Computed properties of AlTlBiAsTe4 (P2/m)

AlTlBiAsTe4 was modelled from Tl2BiAsTe4 (P2/m; itself a constructed crystal) by replacing 50% of the Tl by Al in an ordered pattern.

How was it computed?
The geometry is from PBEsol (our DFT code, 420 eV cutoff) under symmetry constraints. Values from the machine-learned potential PET-OMat-S, r2SCAN (our DFT code) and the hybrid HISS (our DFT code) follow a separate relaxation.

Computing times, on virtual CPUs of a shared AMD EPYC server
Method | k-points | One run
PBEsol (our DFT code) | 6×9×5 | 89 s on 1 CPU
r2SCAN (our DFT code) | 6×9×5 | 86 s on 1 CPU
MGGAC (VASP) | 6×9×5 | not given
HSE06 (VASP) | 3×5×3 | not given
HISS (our DFT code) | 6×9×5 | 59 s on 12 CPUs
PET-OMat-S | n/a | under 1 s on 1 CPU
One run is the wall time to compute the 8-atom cell from scratch, at fixed geometry with those k-points, plus any analysis of its bands, orbitals and charges, which differs between methods.

A machine-learned potential finds that this structure, once disturbed, distorts and gains at least 90 meV per atom. HISS is a doubly range-separated hybrid on PBE, with exact exchange only at middle range. The density of states is a broadened average over interpolated bands, and can be 20% or more from the value at the Fermi level itself.

What does the calculation predict?
Formation energy (eV/atom): PBEsol gives −0.060, PET-OMat-S gives −0.066, r2SCAN gives −0.064
Volume per atom (Å³): PBEsol gives 29.29, PET-OMat-S gives 30.91, r2SCAN gives 30.51, HISS gives 30.55
Bulk modulus (GPa): PBEsol gives 42
Density of states within 0.4 eV of E_F (states/eV per atom): PBEsol gives 0.31, r2SCAN gives 0.29
Shear modulus (GPa): PBEsol gives 25
Debye temperature from elasticity (K): PBEsol gives 201

It has no band gap in PBEsol.

What is known of its stability?
At 0 K, PBEsol finds it unstable, with imaginary vibration at the zone centre (down to 90i cm⁻¹).

Where are the atoms?
The crystal is monoclinic (P2/m). Its primitive cell in fractional coordinates:
a, b, c = 7.559, 4.356, 7.544 Å; α, β, γ = 90°, 109.38°, 90°
As 0.5 0 0.5
Te 0.2461 0 0.7458
Te 0.7539 0 0.2542
Te 0.2521 0.5 0.2554
Te 0.7479 0.5 0.7446
Al 0 0 0
Tl 0.5 0.5 0
Bi 0 0.5 0.5